Relaxed structures from a DFT study of these cases:
- W in place of one Ni atom 0.3 Å below the Ni/Si-terminated NiSi(111) surface; axes b < a < c
- W in place of one Ni atom 0.5 Å below the Ni/Si-terminated NiSi(111) surface; axes b < a < c
- W in place of one Ni atom 1.7 Å below the Ni/Si-terminated NiSi(111) surface; axes b < a < c
- W in place of one Ni atom 4.0 Å below the Ni/Si-terminated NiSi(111) surface; axes b < a < c

They can include metastable forms, forms that only their symmetry keeps from distorting, and reference structures, such as a clean host or a free molecule. Many lattices were held, and may come from another functional. Learned potentials proposed many of the starting structures, and made any amorphous part.

A slab (35 Ni, 40 Si and 1 W atoms), relaxed in rev-vdW-DF2 with the first 26 atoms held:
76
Lattice="10.154 0 0 -0.47 7.5943 0 0 0 24.3" pbc="T T F"
Si 8.977 0.833 5.5
Si 3.665 4.63 5.5
Ni 1.128 0.699 5.714
Ni 5.97 4.496 5.714
Si 5.958 2.223 5.849
Si 0.646 6.02 5.849
Si 3.379 1.497 5.925
Si 8.221 5.294 5.925
Ni 8.209 3.022 6.06
Ni 2.897 6.819 6.06
Si 0.36 2.887 6.274
Si 5.202 6.684 6.274
Ni 7.278 0.711 7.01
Ni 1.966 4.508 7.01
Ni 4.285 3.147 7.279
Ni 9.127 6.944 7.279
Si 1.049 0.97 8.015
Si 5.891 4.768 8.015
Ni 3.354 0.836 8.229
Ni 8.196 4.633 8.229
Si 5.605 1.635 8.44
Si 8.184 2.361 8.365
Si 0.293 5.432 8.44
Si 2.872 6.158 8.365
Ni 0.281 3.159 8.575
Ni 5.123 6.956 8.575
Si 2.586 3.023 8.772
Si 7.426 6.815 8.769
Ni 9.504 0.855 9.544
Ni 4.193 4.644 9.567
Ni 6.484 3.293 9.814
Ni 1.187 7.094 9.803
Si 3.243 1.142 10.523
Si 8.076 4.93 10.53
Ni 5.554 1.001 10.748
Ni 0.244 4.794 10.747
Si 7.81 1.775 10.935
Si 0.211 2.527 10.885
Si 5.065 6.321 10.889
Si 2.495 5.567 10.955
Ni 2.464 3.299 11.088
Ni 7.308 7.096 11.076
Si 9.627 6.972 11.299
Si 4.789 3.18 11.372
Ni 1.533 1.022 12.036
Ni 6.378 4.812 12.062
Ni 8.674 3.452 12.283
Ni 3.377 7.253 12.269
Si 5.44 1.268 13.072
Si 0.134 5.075 13.068
Ni 7.747 1.127 13.2
Ni 2.444 4.946 13.252
Si 2.421 2.681 13.41
Si 7.25 6.474 13.424
Si 9.978 1.95 13.473
Si 4.701 5.758 13.479
Ni 9.517 7.267 13.573
Ni 4.689 3.446 13.682
Si 7.009 3.303 13.837
Si 1.676 7.125 13.783
Ni 3.724 1.173 14.544
Ni 8.587 4.987 14.552
Ni 0.728 3.616 14.842
Ni 5.619 7.442 14.905
Si 7.768 1.272 15.633
Si 2.2 5.211 15.634
Ni 10.049 1.344 15.711
Ni 4.547 5.195 15.668
Si 9.373 6.712 15.939
Si 2.048 2.089 16.014
Ni 1.419 7.4 15.989
Si 6.94 5.879 16.068
Si 4.197 3.015 16.166
Si 9.056 3.34 16.241
W 6.613 3.465 16.197
Si 3.668 7.176 16.221

A slab (35 Ni, 40 Si and 1 W atoms), relaxed in rev-vdW-DF2 with the first 26 atoms held:
76
Lattice="10.154 0 0 -0.47 7.5943 0 0 0 24.3" pbc="T T F"
Si 8.977 0.833 5.5
Si 3.665 4.63 5.5
Ni 1.128 0.699 5.714
Ni 5.97 4.496 5.714
Si 5.958 2.223 5.849
Si 0.646 6.02 5.849
Si 3.379 1.497 5.925
Si 8.221 5.294 5.925
Ni 8.209 3.022 6.06
Ni 2.897 6.819 6.06
Si 0.36 2.887 6.274
Si 5.202 6.684 6.274
Ni 7.278 0.711 7.01
Ni 1.966 4.508 7.01
Ni 4.285 3.147 7.279
Ni 9.127 6.944 7.279
Si 1.049 0.97 8.015
Si 5.891 4.768 8.015
Ni 3.354 0.836 8.229
Ni 8.196 4.633 8.229
Si 5.605 1.635 8.44
Si 8.184 2.361 8.365
Si 0.293 5.432 8.44
Si 2.872 6.158 8.365
Ni 0.281 3.159 8.575
Ni 5.123 6.956 8.575
Si 2.589 3.024 8.773
Si 7.426 6.82 8.78
Ni 9.494 0.85 9.553
Ni 4.2 4.657 9.563
Ni 6.499 3.28 9.807
Ni 1.19 7.093 9.792
Si 3.255 1.141 10.517
Si 8.102 4.929 10.506
Ni 0.263 4.792 10.745
Ni 5.582 1.03 10.795
Si 0.227 2.517 10.87
Si 5.055 6.362 10.868
Si 7.808 1.767 11.038
Si 2.51 5.592 10.953
Ni 2.47 3.306 11.085
Ni 7.325 7.098 11.123
Si 4.78 3.167 11.332
Si 9.64 6.954 11.285
Ni 1.543 0.993 12.025
Ni 6.348 4.835 11.954
Ni 8.701 3.462 12.279
Ni 3.405 7.286 12.292
Si 0.174 5.071 13.06
Si 5.446 1.313 13.157
Ni 2.439 4.926 13.214
Si 10.009 1.896 13.409
Si 2.35 2.654 13.448
Si 4.661 5.716 13.439
Si 7.255 6.434 13.434
Ni 7.776 1.154 13.466
Ni 4.563 3.462 13.598
Ni 9.514 7.225 13.55
Si 6.968 3.561 13.72
Si 1.696 7.113 13.791
Ni 3.701 1.187 14.638
Ni 8.642 4.978 14.555
Ni 5.509 7.339 14.833
Ni 0.616 3.519 14.852
W 6.111 2.317 15.574
Si 2.188 5.105 15.601
Ni 9.946 1.179 15.668
Si 8.53 2.986 15.749
Ni 4.574 5.034 15.693
Si 6.813 5.546 15.908
Si 9.551 6.521 15.901
Ni 1.486 7.343 16.004
Si 7.781 0.565 16.13
Si 1.893 2.028 16.055
Si 3.719 7.117 16.308
Si 3.958 3.009 16.488

A slab (35 Ni, 40 Si and 1 W atoms), relaxed in rev-vdW-DF2 with the first 26 atoms held:
76
Lattice="10.154 0 0 -0.47 7.5943 0 0 0 24.3" pbc="T T F"
Si 8.977 0.833 5.5
Si 3.665 4.63 5.5
Ni 1.128 0.699 5.714
Ni 5.97 4.496 5.714
Si 5.958 2.223 5.849
Si 0.646 6.02 5.849
Si 3.379 1.497 5.925
Si 8.221 5.294 5.925
Ni 8.209 3.022 6.06
Ni 2.897 6.819 6.06
Si 0.36 2.887 6.274
Si 5.202 6.684 6.274
Ni 7.278 0.711 7.01
Ni 1.966 4.508 7.01
Ni 4.285 3.147 7.279
Ni 9.127 6.944 7.279
Si 1.049 0.97 8.015
Si 5.891 4.768 8.015
Ni 3.354 0.836 8.229
Ni 8.196 4.633 8.229
Si 5.605 1.635 8.44
Si 8.184 2.361 8.365
Si 0.293 5.432 8.44
Si 2.872 6.158 8.365
Ni 0.281 3.159 8.575
Ni 5.123 6.956 8.575
Si 2.589 3.027 8.769
Si 7.427 6.818 8.78
Ni 9.501 0.852 9.551
Ni 4.201 4.658 9.562
Ni 6.504 3.286 9.81
Ni 1.186 7.094 9.805
Si 3.244 1.142 10.524
Si 8.093 4.926 10.523
Ni 5.564 1.01 10.742
Ni 0.259 4.792 10.737
Si 0.226 2.515 10.893
Si 5.062 6.343 10.881
Si 7.81 1.765 10.997
Si 2.51 5.589 10.953
Ni 2.47 3.314 11.078
Ni 7.326 7.099 11.108
Si 4.784 3.169 11.318
Si 9.642 6.971 11.315
Ni 6.362 4.811 12.011
Ni 1.554 1.031 12.058
Ni 8.701 3.446 12.287
Ni 3.385 7.269 12.298
Si 0.137 5.061 13.05
Si 5.484 1.298 13.069
Ni 2.431 4.946 13.233
Ni 7.813 1.132 13.376
Si 2.431 2.691 13.413
Si 7.26 6.443 13.405
Si 10.024 1.936 13.482
Si 4.677 5.739 13.461
Ni 4.685 3.474 13.609
Ni 9.516 7.215 13.588
Si 6.986 3.315 13.782
Si 1.675 7.14 13.837
Ni 3.752 1.216 14.55
Ni 8.584 4.901 14.55
Ni 5.565 7.42 14.804
Ni 0.774 3.634 14.862
Si 2.342 5.188 15.607
Ni 4.672 5.197 15.703
W 9.925 1.22 15.83
Si 7.391 1.43 15.756
Si 6.941 5.953 15.946
Si 9.7 6.358 15.856
Si 4.455 2.976 15.992
Ni 6.65 3.658 15.976
Si 2.12 2.136 16.107
Ni 1.59 7.39 16.07
Si 3.805 7.219 16.249
Si 8.896 3.363 16.288

A slab (35 Ni, 40 Si and 1 W atoms), relaxed in rev-vdW-DF2 with the first 26 atoms held:
76
Lattice="10.154 0 0 -0.47 7.5943 0 0 0 24.3" pbc="T T F"
Si 8.977 0.833 5.5
Si 3.665 4.63 5.5
Ni 1.128 0.699 5.714
Ni 5.97 4.496 5.714
Si 5.958 2.223 5.849
Si 0.646 6.02 5.849
Si 3.379 1.497 5.925
Si 8.221 5.294 5.925
Ni 8.209 3.022 6.06
Ni 2.897 6.819 6.06
Si 0.36 2.887 6.274
Si 5.202 6.684 6.274
Ni 7.278 0.711 7.01
Ni 1.966 4.508 7.01
Ni 4.285 3.147 7.279
Ni 9.127 6.944 7.279
Si 1.049 0.97 8.015
Si 5.891 4.768 8.015
Ni 3.354 0.836 8.229
Ni 8.196 4.633 8.229
Si 5.605 1.635 8.44
Si 8.184 2.361 8.365
Si 0.293 5.432 8.44
Si 2.872 6.158 8.365
Ni 0.281 3.159 8.575
Ni 5.123 6.956 8.575
Si 2.587 3.022 8.763
Si 7.428 6.82 8.782
Ni 4.2 4.652 9.549
Ni 9.496 0.852 9.562
Ni 6.516 3.286 9.816
Ni 1.172 7.095 9.805
Si 3.237 1.129 10.521
Si 8.092 4.941 10.523
Ni 5.558 0.996 10.731
Ni 0.256 4.814 10.748
Si 0.205 2.538 10.889
Si 2.513 5.587 10.929
Si 5.07 6.322 10.883
Si 7.797 1.757 11.015
Ni 2.472 3.306 11.067
Ni 7.312 7.101 11.118
Si 4.789 3.156 11.286
Si 9.626 6.992 11.366
Ni 1.527 1.026 12.026
Ni 6.38 4.806 12.039
Ni 8.674 3.451 12.269
Ni 3.391 7.255 12.291
Si 0.089 5.116 13.038
Si 5.482 1.283 13.069
Ni 2.392 4.937 13.191
Ni 7.808 1.156 13.418
Si 2.408 2.674 13.384
Si 4.635 5.675 13.443
Si 7.214 6.482 13.428
Si 10.017 1.951 13.469
Ni 4.639 3.44 13.553
Ni 9.515 7.26 13.721
Si 6.961 3.308 13.827
Si 1.671 7.121 13.769
Ni 8.517 4.929 14.471
Ni 3.725 1.185 14.557
Ni 0.74 3.674 14.772
Ni 5.415 7.331 14.794
Si 2.216 5.203 15.58
Ni 4.576 5.119 15.712
Si 7.155 1.278 15.777
W 9.584 1.632 15.871
Si 4.653 2.876 15.892
Ni 1.259 7.474 15.911
Si 2.038 2.145 15.955
Si 6.829 5.863 15.964
Ni 6.901 3.551 16.063
Si 9.243 6.629 16.143
Si 3.561 7.158 16.273
Si 9.29 4.125 16.531

A slab (35 Ni, 40 Si and 1 W atoms), relaxed in rev-vdW-DF2 with the first 26 atoms held:
76
Lattice="10.154 0 0 -0.47 7.5943 0 0 0 24.3" pbc="T T F"
Si 8.977 0.833 5.5
Si 3.665 4.63 5.5
Ni 1.128 0.699 5.714
Ni 5.97 4.496 5.714
Si 5.958 2.223 5.849
Si 0.646 6.02 5.849
Si 3.379 1.497 5.925
Si 8.221 5.294 5.925
Ni 8.209 3.022 6.06
Ni 2.897 6.819 6.06
Si 0.36 2.887 6.274
Si 5.202 6.684 6.274
Ni 7.278 0.711 7.01
Ni 1.966 4.508 7.01
Ni 4.285 3.147 7.279
Ni 9.127 6.944 7.279
Si 1.049 0.97 8.015
Si 5.891 4.768 8.015
Ni 3.354 0.836 8.229
Ni 8.196 4.633 8.229
Si 5.605 1.635 8.44
Si 8.184 2.361 8.365
Si 0.293 5.432 8.44
Si 2.872 6.158 8.365
Ni 0.281 3.159 8.575
Ni 5.123 6.956 8.575
Si 2.583 3.015 8.766
Si 7.424 6.82 8.782
Ni 9.5 0.849 9.542
Ni 4.192 4.646 9.546
Ni 6.489 3.294 9.8
Ni 1.179 7.096 9.806
Si 3.242 1.134 10.535
Si 8.048 4.938 10.53
Ni 0.222 4.793 10.728
Ni 5.567 1.003 10.751
Si 7.819 1.769 10.928
Si 0.224 2.509 10.898
Si 2.487 5.568 10.932
Si 5.025 6.328 10.902
Ni 2.446 3.304 11.071
Ni 7.299 7.093 11.117
Si 4.768 3.177 11.305
Si 9.626 6.987 11.303
Ni 1.559 1.029 12.1
Ni 6.328 4.814 12.054
Ni 8.667 3.452 12.25
Ni 3.333 7.222 12.289
Si 0.074 5.074 13.032
Si 5.463 1.257 13.056
Ni 7.729 1.142 13.214
Ni 2.386 4.945 13.225
Si 2.39 2.727 13.425
Si 9.947 1.942 13.481
Si 7.191 6.453 13.455
Ni 4.671 3.484 13.589
Si 4.611 5.767 13.577
Ni 9.418 7.246 13.571
Si 6.988 3.325 13.796
Si 1.542 7.024 13.795
Ni 8.569 4.949 14.542
W 3.701 1.053 14.7
Ni 0.659 3.663 14.841
Ni 5.617 7.362 14.94
Si 7.523 1.416 15.629
Ni 9.864 1.32 15.701
Si 2.292 5.12 15.664
Ni 4.681 5.115 15.834
Si 1.852 2.083 15.896
Si 4.774 2.869 15.932
Ni 6.846 3.668 16.011
Si 9.346 6.663 15.984
Ni 1.362 7.298 16.049
Si 6.987 5.933 16.055
Si 9.046 3.371 16.282
Si 3.711 7.022 16.517

A slab (35 Ni, 40 Si and 1 W atoms), relaxed in rev-vdW-DF2 with the first 26 atoms held:
76
Lattice="10.154 0 0 -0.47 7.5943 0 0 0 24.3" pbc="T T F"
Si 8.977 0.833 5.5
Si 3.665 4.63 5.5
Ni 1.128 0.699 5.714
Ni 5.97 4.496 5.714
Si 5.958 2.223 5.849
Si 0.646 6.02 5.849
Si 3.379 1.497 5.925
Si 8.221 5.294 5.925
Ni 8.209 3.022 6.06
Ni 2.897 6.819 6.06
Si 0.36 2.887 6.274
Si 5.202 6.684 6.274
Ni 7.278 0.711 7.01
Ni 1.966 4.508 7.01
Ni 4.285 3.147 7.279
Ni 9.127 6.944 7.279
Si 1.049 0.97 8.015
Si 5.891 4.768 8.015
Ni 3.354 0.836 8.229
Ni 8.196 4.633 8.229
Si 5.605 1.635 8.44
Si 8.184 2.361 8.365
Si 0.293 5.432 8.44
Si 2.872 6.158 8.365
Ni 0.281 3.159 8.575
Ni 5.123 6.956 8.575
Si 2.585 3.028 8.768
Si 7.421 6.823 8.761
Ni 9.504 0.851 9.537
Ni 4.192 4.649 9.562
Ni 6.507 3.284 9.844
Ni 1.17 7.084 9.808
Si 3.228 1.131 10.516
Si 8.043 4.978 10.47
Ni 5.546 1.008 10.746
Ni 0.249 4.86 10.75
Si 0.184 2.538 10.919
Si 5.013 6.347 10.885
Si 7.821 1.76 10.977
Si 2.485 5.571 10.97
Ni 2.442 3.297 11.08
Ni 7.283 7.107 11.068
Si 4.753 3.154 11.331
Si 9.599 7.001 11.323
Ni 1.538 0.997 12.033
Ni 6.266 4.824 12.003
Ni 3.354 7.271 12.281
W 8.633 3.614 12.453
Si 5.388 1.269 13.08
Si 0.223 5.185 13.146
Ni 7.684 1.096 13.314
Ni 2.474 4.938 13.294
Si 2.356 2.66 13.415
Si 7.28 6.387 13.387
Si 9.999 1.866 13.492
Si 4.675 5.735 13.454
Ni 4.574 3.435 13.638
Ni 9.51 7.254 13.631
Si 1.688 7.14 13.816
Si 6.805 3.283 13.953
Ni 3.701 1.173 14.594
Ni 0.623 3.607 14.81
Ni 8.587 5.064 14.781
Ni 5.546 7.386 14.835
Si 7.546 1.314 15.695
Ni 4.554 5.136 15.679
Si 2.158 5.184 15.668
Ni 9.926 1.371 15.786
Si 2.012 2.149 16.008
Si 4.433 2.902 16.032
Si 6.783 5.876 16.001
Si 9.441 6.757 16.008
Ni 1.437 7.449 16.014
Ni 6.638 3.576 16.136
Si 8.928 3.337 16.283
Si 3.686 7.162 16.271
